Relaxed structures from a DFT study of a Si vacancy near the interface of Si3N4 on Si(001)

They can include metastable forms and reference structures, such as a clean host or a free molecule. Learned potentials proposed many of the starting structures, and made any amorphous part.

A periodic cell (H18N72Si162, charge -1, net moment 1 μB), relaxed in r2SCAN:
252
Lattice="11.5491 0 0 0 11.5491 0 0.5542 0.4135 28.1478" pbc="T T T"
H 7.231 2.546 0.03
N 6.887 3.513 0.076
N 11.43 5.024 0.119
Si 6.566 8.949 0.122
N 6.57 10.637 0.189
H 0.146 5.985 0.294
N 4.072 3.899 0.504
N 4.166 0.223 0.597
Si 9.726 0.446 0.813
Si 9.952 4.553 0.999
Si 9.712 8.453 0.993
Si 2.55 3.389 1.245
Si 5.668 3.801 1.267
Si 2.572 11.479 1.296
Si 2.804 7.692 1.363
Si 5.642 11.431 1.47
Si 5.183 7.896 1.665
Si 10.065 2.369 2.205
Si 2.138 5.613 2.364
Si 9.78 6.386 2.388
Si 5.89 5.832 2.528
Si 9.566 10.201 2.478
Si 2.149 9.596 2.623
Si 6.036 1.925 2.654
Si 2.47 1.709 2.889
Si 5.531 9.781 3.09
Si 8.13 2.201 3.688
Si 0.194 6.032 3.708
Si 11.591 9.869 3.732
Si 0.299 2.114 3.787
Si 7.88 6.08 3.776
Si 3.97 5.727 3.891
Si 7.74 9.903 3.947
Si 4.41 1.722 4.4
Si 3.613 9.913 4.463
Si 0.217 4.082 5.104
Si 7.96 4.109 5.104
Si 0.151 7.919 5.125
Si 0.174 0.185 5.166
Si 7.918 0.345 5.186
Si 3.895 7.723 5.244
Si 7.823 7.932 5.221
Si 4.099 3.89 5.312
Si 5.817 0.493 6.276
Si 2.219 11.568 6.337
Si 2.098 3.977 6.549
Si 9.854 4.071 6.499
Si 5.866 7.921 6.53
Si 9.785 7.88 6.523
Si 9.821 0.203 6.568
Si 6.051 4.141 6.559
Si 2.006 7.797 6.596
Si 5.822 9.974 7.704
Si 2.098 1.983 7.799
Si 5.975 2.208 7.89
Si 9.833 2.16 7.888
Si 2.044 5.887 7.934
Si 5.958 6.04 7.931
Si 9.807 5.97 7.908
Si 2.042 9.77 7.872
Si 9.771 9.799 7.905
Si 0.209 2.116 9.244
Si 4.001 2.158 9.203
Si 7.902 2.168 9.249
Si 3.986 9.821 9.202
Si 7.764 9.846 9.167
Si 11.705 5.932 9.31
Si 3.998 5.977 9.253
Si 7.875 5.996 9.276
Si 11.701 9.77 9.281
Si 4.005 0.206 10.534
Si 7.865 0.212 10.543
Si 11.709 0.183 10.577
Si 3.985 4.067 10.618
Si 4.005 7.892 10.628
Si 7.821 7.91 10.634
Si 11.724 4.031 10.672
Si 7.861 4.088 10.655
Si 11.716 7.842 10.688
Si 2.097 0.22 11.914
Si 5.931 0.236 11.879
Si 9.781 11.686 11.911
Si 2.104 4.088 12.049
Si 5.898 4.088 11.994
Si 9.792 4.068 12.023
Si 9.761 7.834 12.024
Si 5.899 7.858 12.043
Si 2.109 7.863 12.067
Si 9.788 2.069 13.228
Si 5.964 9.887 13.245
Si 2.133 2.116 13.32
Si 5.872 2.137 13.282
Si 9.785 9.779 13.315
Si 2.067 9.875 13.298
Si 2.131 5.95 13.547
Si 5.87 5.928 13.505
Si 9.78 5.939 13.513
Si 7.842 2.031 14.507
Si 11.713 2.035 14.565
Si 7.853 9.752 14.648
Si 4.037 10.03 14.551
Si 11.697 9.792 14.684
Si 4.014 2.197 14.765
Si 7.801 5.855 14.874
Si 11.743 5.942 14.931
Si 4.016 5.938 15.072
Si 7.843 11.729 15.907
Si 4.111 8.225 15.954
Si 11.635 11.735 15.999
Si 4.006 0.287 16.111
Si 7.863 3.754 16.061
Si 11.709 3.806 16.073
Si 7.764 7.872 16.119
Si 11.828 7.985 16.218
Si 3.992 3.81 16.549
H 9.601 9.788 17.137
Si 9.678 0.682 17.275
Si 9.795 3.163 17.273
Si 9.732 8.298 17.298
Si 5.899 8.528 17.448
Si 2.351 8.674 17.387
Si 6.024 11.706 17.378
Si 1.984 11.787 17.388
Si 6.172 3.223 17.641
Si 1.803 3.316 17.722
N 6.068 10.133 18.166
N 2.104 10.245 18.252
N 1.623 1.641 18.475
N 6.277 1.55 18.457
N 2.769 7.433 18.55
N 5.651 7.379 18.735
H 6.381 6.675 18.803
N 9.812 3.992 18.877
N 1.34 4.52 18.947
H 11.587 7.187 18.907
H 6.8 10.094 18.886
N 6.656 4.331 18.954
N 4.024 5.096 19.448
Si 4.18 6.831 19.413
N 11.134 9.882 19.441
Si 9.93 11.148 19.397
Si 1.359 7.333 19.548
Si 9.823 8.704 19.616
Si 8.234 4.059 19.679
Si 11.337 4.238 19.771
Si 1.249 10.145 19.792
Si 0.791 1.362 20.05
N 8.754 10.069 20.129
N 10.678 0.863 20.219
Si 6.423 1.678 20.222
Si 5.377 4.297 20.2
Si 2.476 4.888 20.274
H 10.057 1.644 20.404
N 7.836 2.608 20.619
N 1.641 8.732 20.559
N 5.117 2.7 20.716
N 0.517 2.916 20.671
N 1.748 6.329 20.824
N 1.603 11.531 20.81
H 4.018 10.245 20.888
N 9.307 7.751 20.994
H 6.147 8.67 21.041
N 8.404 5.035 21.098
N 4.16 7.168 21.196
N 10.961 5.052 21.286
N 6.004 0.552 21.516
Si 2.582 7.72 21.544
H 6.525 5.788 21.623
Si 8.365 9.21 21.613
N 5.786 5.098 21.679
Si 9.605 6.14 21.698
N 3.094 4.371 21.827
N 6.637 9.212 21.751
N 4 10.386 21.9
Si 8.316 3.572 22.004
Si 11.263 3.47 22.063
Si 4.901 1.785 22.174
Si 4.29 5.698 22.234
Si 2.662 11.465 22.242
Si 5.714 10.563 22.313
N 3.184 1.566 22.373
N 9.797 2.752 22.39
H 11.603 8.748 22.52
H 11.037 11.545 22.838
Si 2.518 3.098 22.851
N 11.314 7.947 23.07
N 2.415 8.06 23.134
N 0.835 3.027 23.239
N 8.98 9.529 23.246
N 9.29 6.405 23.432
N 8.009 3.794 23.717
N 5.453 2.011 23.836
N 2.106 10.827 23.819
N 10.904 11.505 23.848
N 8.236 0.929 23.887
Si 9.122 2.4 23.92
N 4.227 5.928 23.943
Si 9.824 8.07 23.854
Si 1.112 7.41 23.959
N 6.063 10.804 24.025
N 1.364 5.768 24.139
Si 9.238 11.064 24.213
H 4.441 7.905 24.269
Si 2.674 9.234 24.336
N 3.098 3.509 24.389
Si 6.601 0.861 24.474
Si 8.399 5.311 24.501
H 0.611 5.266 24.603
N 4.306 8.809 24.713
Si 2.837 5.178 24.783
Si 0.817 11.527 24.808
Si 12.012 2.729 24.872
N 7.05 6.282 24.913
Si 5.503 5.618 25.049
N 10.301 2.514 25.079
Si 4.477 2.772 25.092
N 1.407 8.422 25.345
Si 5.565 9.751 25.318
N 1.314 1.468 25.57
N 10.096 8.385 25.576
N 5.258 4.11 25.813
N 8.808 10.814 25.885
N 11.98 4.046 25.964
N 9.13 4.871 26.029
N 6.585 0.983 26.218
N 11.913 10.698 26.179
N 3.934 1.713 26.338
Si 10.323 3.707 26.278
N 6.974 8.82 26.313
Si 11.667 9.024 26.29
Si 8.806 9.201 26.384
N 2.838 5.284 26.525
Si 6.772 7.057 26.478
N 4.751 10.565 26.546
N 5.2 6.487 26.6
Si 5.044 0.617 27.034
Si 2.325 1.691 26.994
H 4.054 10.017 27.034
Si 4.466 5.021 27.111
Si 8.009 11.921 27.073
Si 1.452 4.533 27.23
H 10.252 3.232 27.652
Si 8.604 5.067 27.71
N 7.798 6.562 27.715
N 9.059 1.322 27.901
Si 12.013 11.057 27.864
N 2.094 3.142 28.03
N 2.055 11.862 28.046
H 8.38 7.296 28.11
H 3.002 8.288 28.071
N 8.836 8.978 28.088
N 11.601 9.229 28.051

A periodic cell (H18N72Si162), relaxed in r2SCAN:
252
Lattice="11.5491 0 0 0 11.5491 0 0.5542 0.4135 28.1478" pbc="T T T"
H 7.219 2.57 0.027
N 6.885 3.54 0.076
N 11.438 5.038 0.129
Si 6.556 8.968 0.12
N 6.567 10.655 0.205
H 0.125 6.014 0.26
N 4.068 3.917 0.504
N 4.157 0.239 0.6
Si 9.72 0.459 0.804
Si 9.953 4.568 0.993
Si 9.701 8.463 0.989
Si 2.551 3.403 1.242
Si 5.665 3.839 1.259
Si 2.563 11.498 1.292
Si 2.792 7.708 1.385
Si 5.636 11.465 1.465
Si 5.167 7.948 1.707
Si 10.078 2.377 2.193
Si 2.129 5.622 2.367
Si 9.777 6.397 2.387
Si 5.885 5.869 2.53
Si 9.527 10.211 2.466
Si 6.068 1.958 2.624
Si 2.089 9.617 2.61
Si 2.483 1.72 2.89
Si 5.503 9.857 3.132
Si 8.151 2.216 3.681
Si 0.187 6.024 3.707
Si 11.537 9.844 3.719
Si 0.309 2.108 3.781
Si 7.88 6.091 3.774
Si 3.966 5.766 3.889
Si 7.723 9.915 3.963
Si 4.462 1.776 4.359
Si 3.526 9.93 4.47
Si 0.152 0.158 5.131
Si 0.221 4.07 5.1
Si 7.971 4.118 5.1
Si 0.135 7.9 5.129
Si 7.93 0.361 5.179
Si 7.815 7.936 5.223
Si 4.124 3.924 5.308
Si 3.879 7.737 5.285
Si 5.837 0.526 6.287
Si 2.193 11.384 6.29
Si 2.116 3.938 6.525
Si 9.864 4.065 6.498
Si 5.868 7.931 6.541
Si 9.776 7.868 6.529
Si 9.823 0.193 6.574
Si 6.071 4.153 6.562
Si 1.98 7.733 6.614
Si 2.192 1.912 7.726
Si 5.824 9.982 7.709
Si 9.856 2.149 7.88
Si 6.009 2.225 7.901
Si 2.052 5.825 7.945
Si 5.966 6.045 7.939
Si 9.812 5.957 7.91
Si 2.035 9.679 7.912
Si 9.768 9.787 7.906
Si 0.261 2.046 9.188
Si 4.037 2.132 9.201
Si 3.996 9.801 9.213
Si 7.768 9.844 9.172
Si 7.934 2.161 9.256
Si 11.71 5.901 9.309
Si 4.008 5.958 9.256
Si 7.883 5.989 9.281
Si 11.685 9.739 9.298
Si 4.015 0.188 10.541
Si 7.875 0.205 10.548
Si 11.724 0.156 10.578
Si 0.214 3.981 10.639
Si 3.998 4.048 10.617
Si 4.014 7.871 10.635
Si 7.827 7.902 10.637
Si 7.877 4.079 10.657
Si 11.724 7.808 10.695
Si 2.107 0.206 11.919
Si 5.942 0.222 11.883
Si 9.792 11.672 11.911
Si 9.821 4.034 12.001
Si 2.119 4.068 12.046
Si 5.912 4.069 11.993
Si 5.908 7.842 12.048
Si 9.768 7.818 12.025
Si 2.118 7.848 12.071
Si 9.797 2.053 13.229
Si 5.972 9.873 13.248
Si 2.142 2.102 13.323
Si 5.878 2.122 13.285
Si 9.796 9.765 13.315
Si 2.075 9.861 13.302
Si 2.14 5.934 13.547
Si 5.878 5.911 13.504
Si 9.8 5.914 13.498
Si 7.85 2.018 14.506
Si 11.72 2.026 14.567
Si 7.863 9.739 14.648
Si 4.045 10.02 14.554
Si 11.705 9.783 14.686
Si 4.021 2.187 14.769
Si 7.816 5.835 14.863
Si 11.753 5.932 14.93
Si 4.024 5.925 15.073
Si 7.85 11.719 15.906
Si 4.115 8.215 15.955
Si 11.64 11.728 16
Si 4.012 0.277 16.114
Si 7.868 3.741 16.059
Si 11.713 3.799 16.073
Si 7.775 7.856 16.112
Si 11.834 7.977 16.218
Si 3.997 3.802 16.552
H 9.604 9.779 17.126
Si 9.683 0.676 17.274
Si 9.799 3.157 17.274
Si 9.737 8.29 17.299
Si 5.907 8.515 17.446
Si 2.356 8.671 17.388
Si 6.032 11.697 17.379
Si 1.987 11.784 17.391
Si 6.176 3.215 17.641
Si 1.805 3.312 17.724
N 6.08 10.12 18.159
N 2.105 10.241 18.252
N 6.283 1.542 18.458
N 1.624 1.639 18.474
N 2.771 7.431 18.55
N 5.655 7.37 18.733
H 6.38 6.66 18.798
N 9.813 3.988 18.875
N 6.656 4.326 18.95
N 1.34 4.518 18.946
H 11.589 7.185 18.905
H 6.806 10.081 18.885
N 4.024 5.094 19.447
Si 4.181 6.83 19.413
N 11.133 9.882 19.44
Si 9.93 11.148 19.398
Si 1.359 7.332 19.549
Si 9.822 8.705 19.616
Si 8.234 4.058 19.678
Si 11.337 4.238 19.77
Si 1.248 10.144 19.793
Si 0.79 1.363 20.051
N 8.752 10.071 20.127
N 10.676 0.865 20.218
Si 6.423 1.677 20.224
Si 5.377 4.295 20.198
Si 2.476 4.887 20.274
H 10.054 1.646 20.399
N 7.834 2.61 20.621
N 1.64 8.731 20.559
N 5.115 2.698 20.712
N 0.516 2.917 20.672
N 1.748 6.328 20.825
N 1.602 11.531 20.81
H 4.012 10.237 20.896
N 9.305 7.756 20.995
N 8.402 5.038 21.094
H 6.139 8.668 21.051
N 4.16 7.169 21.195
N 10.958 5.055 21.284
N 6.003 0.554 21.522
Si 2.581 7.72 21.544
H 6.526 5.786 21.618
Si 8.361 9.215 21.612
N 5.786 5.097 21.677
Si 9.602 6.144 21.695
N 3.095 4.373 21.828
N 6.633 9.216 21.754
N 3.996 10.388 21.906
Si 8.311 3.578 22.004
Si 11.258 3.473 22.062
Si 4.897 1.788 22.172
Si 4.292 5.7 22.231
Si 2.659 11.469 22.242
Si 5.71 10.566 22.316
N 3.18 1.57 22.376
N 9.792 2.759 22.394
H 11.598 8.754 22.515
H 11.03 11.555 22.841
Si 2.514 3.102 22.85
N 11.309 7.958 23.072
N 2.411 8.066 23.134
N 0.831 3.033 23.242
N 8.973 9.538 23.248
N 9.285 6.414 23.43
N 8.005 3.805 23.719
N 5.448 2.018 23.837
N 2.099 10.835 23.822
N 8.23 0.939 23.893
Si 9.116 2.41 23.922
N 4.225 5.935 23.941
Si 9.817 8.079 23.851
N 10.897 11.516 23.852
Si 1.106 7.416 23.957
N 6.056 10.81 24.031
N 1.36 5.775 24.137
Si 9.232 11.073 24.214
H 4.434 7.915 24.276
Si 2.665 9.241 24.334
N 3.092 3.517 24.39
Si 6.594 0.869 24.474
Si 8.396 5.324 24.497
H 0.604 5.272 24.593
N 4.296 8.817 24.723
Si 2.833 5.186 24.778
Si 0.812 11.536 24.806
Si 12.005 2.739 24.872
N 7.047 6.297 24.919
Si 5.5 5.63 25.047
N 10.294 2.525 25.084
Si 4.473 2.783 25.089
N 1.4 8.427 25.346
Si 5.551 9.763 25.323
N 1.306 1.478 25.575
N 10.087 8.393 25.579
N 5.256 4.121 25.813
N 8.802 10.825 25.891
N 11.976 4.054 25.969
N 9.129 4.891 26.03
N 6.576 0.989 26.223
N 11.91 10.706 26.18
N 3.927 1.729 26.342
Si 10.318 3.722 26.277
N 6.959 8.835 26.336
Si 11.659 9.031 26.286
Si 8.801 9.212 26.386
N 2.834 5.292 26.522
Si 6.765 7.067 26.481
N 5.193 6.499 26.604
N 4.742 10.576 26.557
Si 5.034 0.631 27.031
Si 2.317 1.705 26.992
H 4.025 10.037 27.025
Si 4.461 5.032 27.105
Si 8.002 11.935 27.073
Si 1.449 4.547 27.229
H 10.24 3.251 27.654
Si 8.604 5.089 27.705
N 7.787 6.579 27.728
N 9.048 1.34 27.904
Si 12.004 11.065 27.86
N 2.091 3.157 28.04
H 8.373 7.316 28.11
H 2.991 8.33 28.097
N 8.825 8.989 28.092
N 11.592 9.239 28.054
N 2.044 11.879 28.051

A periodic cell (H18N72Si162), relaxed in r2SCAN:
252
Lattice="11.5491 0 0 0 11.5491 0 0.5542 0.4135 28.1478" pbc="T T T"
H 7.251 2.477 0.009
N 6.885 3.439 0.085
N 11.416 5 0.126
Si 6.537 8.889 0.117
H 0.154 5.952 0.317
H 2.33 8.183 0.262
N 6.487 10.572 0.255
N 4.061 3.829 0.513
N 4.086 0.167 0.631
Si 9.678 0.438 0.814
Si 9.918 4.562 0.981
Si 9.692 8.447 0.983
Si 2.518 3.379 1.236
Si 2.43 11.5 1.212
Si 5.66 3.679 1.271
Si 2.847 7.814 1.617
Si 5.228 7.757 1.635
Si 5.506 11.273 1.55
Si 9.931 2.403 2.165
Si 2.173 5.647 2.415
Si 9.787 6.39 2.377
Si 5.931 5.71 2.506
Si 9.533 10.202 2.466
Si 6.027 1.782 2.677
Si 2.077 1.653 2.772
Si 2.196 9.867 2.829
Si 5.456 9.464 3.237
Si 8.1 2.167 3.682
Si 0.205 6.077 3.703
Si 11.608 2.183 3.772
Si 7.906 6.053 3.774
Si 11.54 9.967 3.77
Si 4.057 5.668 3.903
Si 7.726 9.862 3.963
Si 3.022 0.115 4.323
Si 4.807 1.509 4.672
Si 4.244 7.88 4.978
Si 0.2 4.135 5.094
Si 7.976 4.086 5.099
Si 0.226 7.992 5.085
Si 7.976 0.309 5.193
Si 11.536 0.289 5.207
Si 7.945 7.912 5.228
Si 4.141 3.778 5.323
Si 2.235 8.013 6.336
Si 1.965 0.233 6.435
Si 6.058 0.515 6.476
Si 2.126 4.058 6.492
Si 9.865 4.093 6.51
Si 6.005 7.95 6.534
Si 9.895 7.903 6.529
Si 6.089 4.136 6.573
Si 9.759 0.221 6.653
Si 2.121 2.15 7.845
Si 2.188 6.06 7.759
Si 2.121 9.849 7.803
Si 5.92 9.975 7.755
Si 9.846 2.203 7.923
Si 9.866 5.999 7.904
Si 6.015 6.059 7.921
Si 9.816 9.802 7.934
Si 6.084 2.275 7.997
Si 4.059 2.205 9.22
Si 0.281 6.017 9.205
Si 4.05 6.032 9.216
Si 4.038 9.875 9.187
Si 7.832 9.859 9.22
Si 0.232 2.164 9.264
Si 7.976 2.236 9.35
Si 7.934 6.035 9.275
Si 0.23 9.802 9.251
Si 4.049 0.246 10.538
Si 0.22 0.21 10.569
Si 7.92 0.241 10.576
Si 0.262 4.121 10.623
Si 4.028 4.129 10.607
Si 4.042 7.935 10.61
Si 7.923 4.163 10.7
Si 0.232 7.877 10.658
Si 7.865 7.93 10.658
Si 2.142 0.249 11.918
Si 5.972 0.269 11.887
Si 9.843 11.71 11.918
Si 2.155 4.128 12.045
Si 5.936 4.14 11.998
Si 9.879 4.138 12.01
Si 5.929 7.889 12.043
Si 9.823 7.86 12.013
Si 2.154 7.891 12.059
Si 9.849 2.118 13.204
Si 5.994 9.915 13.247
Si 2.172 2.15 13.315
Si 5.905 2.177 13.276
Si 9.83 9.801 13.315
Si 2.103 9.898 13.296
Si 2.17 5.982 13.549
Si 5.895 5.965 13.513
Si 9.837 5.98 13.519
Si 7.889 2.068 14.481
Si 11.752 2.063 14.564
Si 7.887 9.772 14.642
Si 4.067 10.048 14.555
Si 11.735 9.811 14.686
Si 4.047 2.223 14.765
Si 7.838 5.88 14.865
Si 11.785 5.97 14.941
Si 4.044 5.962 15.082
Si 7.87 11.761 15.883
Si 4.13 8.246 15.961
Si 11.661 11.758 15.993
Si 4.025 0.307 16.107
Si 7.881 3.775 16.054
Si 11.73 3.83 16.075
Si 7.786 7.891 16.114
Si 11.854 8.009 16.224
Si 4.007 3.829 16.552
H 9.617 9.804 17.135
Si 9.697 0.697 17.265
Si 9.809 3.18 17.267
Si 9.75 8.314 17.296
Si 2.369 8.69 17.393
Si 6.046 11.724 17.363
Si 2.002 11.802 17.391
Si 5.918 8.541 17.452
Si 6.181 3.236 17.637
Si 1.813 3.327 17.725
N 6.104 10.152 18.147
N 2.114 10.26 18.254
N 6.284 1.561 18.45
N 1.634 1.654 18.475
N 2.781 7.442 18.549
N 5.657 7.401 18.746
N 9.814 4 18.873
N 1.342 4.526 18.949
H 6.407 6.723 18.854
H 11.596 7.19 18.891
H 6.833 10.118 18.871
N 6.656 4.337 18.952
Si 4.187 6.84 19.419
N 11.135 9.885 19.436
Si 9.931 11.151 19.39
N 4.026 5.103 19.451
Si 1.363 7.337 19.539
Si 9.825 8.707 19.616
Si 8.233 4.059 19.673
Si 11.337 4.246 19.77
Si 1.249 10.151 19.789
Si 0.79 1.369 20.045
N 8.755 10.072 20.126
N 10.675 0.87 20.209
Si 6.417 1.679 20.219
Si 5.378 4.301 20.202
Si 2.475 4.893 20.275
H 10.052 1.652 20.377
N 7.831 2.606 20.61
N 1.641 8.736 20.553
N 5.113 2.701 20.718
N 0.508 2.92 20.667
N 1.741 6.333 20.819
N 1.596 11.536 20.806
H 4 10.236 20.892
N 9.298 7.751 20.99
H 6.137 8.686 21.014
N 8.394 5.032 21.093
N 4.154 7.168 21.204
N 10.95 5.054 21.286
N 5.993 0.55 21.517
Si 2.573 7.72 21.542
H 6.515 5.791 21.635
Si 8.352 9.211 21.606
N 5.779 5.098 21.687
Si 9.591 6.138 21.694
N 6.624 9.215 21.737
N 3.084 4.372 21.83
N 3.985 10.383 21.903
Si 8.3 3.57 21.997
Si 11.243 3.468 22.056
Si 4.89 1.781 22.173
Si 4.28 5.695 22.239
Si 2.648 11.464 22.238
Si 5.699 10.558 22.31
N 3.172 1.565 22.373
N 9.778 2.748 22.39
H 11.575 8.729 22.513
Si 2.502 3.095 22.848
H 10.965 11.565 22.81
N 11.286 7.934 23.072
N 2.39 8.049 23.133
N 0.816 3.032 23.233
N 8.949 9.517 23.25
N 9.259 6.394 23.427
N 7.98 3.783 23.709
N 5.431 1.991 23.847
Si 9.791 8.056 23.848
N 2.074 10.816 23.808
N 10.857 11.505 23.823
N 8.201 0.919 23.904
Si 9.091 2.387 23.913
N 4.206 5.915 23.952
Si 1.087 7.398 23.957
N 6.036 10.785 24.033
N 1.344 5.759 24.152
Si 9.2 11.051 24.222
H 4.409 7.891 24.271
Si 2.644 9.226 24.33
N 3.077 3.497 24.394
Si 6.569 0.839 24.493
Si 8.369 5.298 24.492
H 0.586 5.257 24.607
N 4.273 8.793 24.718
Si 2.817 5.165 24.789
Si 0.769 11.513 24.773
Si 11.977 2.723 24.855
N 7.02 6.267 24.919
N 10.271 2.498 25.074
Si 4.454 2.753 25.094
Si 5.478 5.596 25.056
N 1.379 8.416 25.343
Si 5.528 9.735 25.322
N 1.28 1.454 25.533
N 10.059 8.358 25.573
N 5.243 4.084 25.82
N 8.76 10.791 25.901
N 11.947 4.029 25.965
N 9.093 4.849 26.025
N 11.824 10.689 26.135
N 6.537 0.936 26.248
N 3.907 1.694 26.344
Si 10.29 3.69 26.27
N 6.941 8.793 26.333
Si 11.624 9.011 26.267
Si 8.776 9.175 26.384
N 2.821 5.258 26.535
Si 6.744 7.028 26.484
N 5.175 6.455 26.621
N 4.712 10.534 26.562
Si 2.283 1.67 26.946
H 3.992 9.989 27.017
Si 4.995 0.585 27.054
Si 4.45 4.981 27.12
Si 7.94 11.873 27.112
Si 1.426 4.511 27.225
H 10.202 3.206 27.644
Si 8.568 5.028 27.704
N 7.765 6.525 27.725
Si 11.946 11.046 27.812
N 8.98 1.285 27.931
N 2.003 11.803 27.936
N 2.067 3.115 28.018
N 11.564 9.232 28.031
H 8.366 7.247 28.11
N 8.809 8.951 28.091
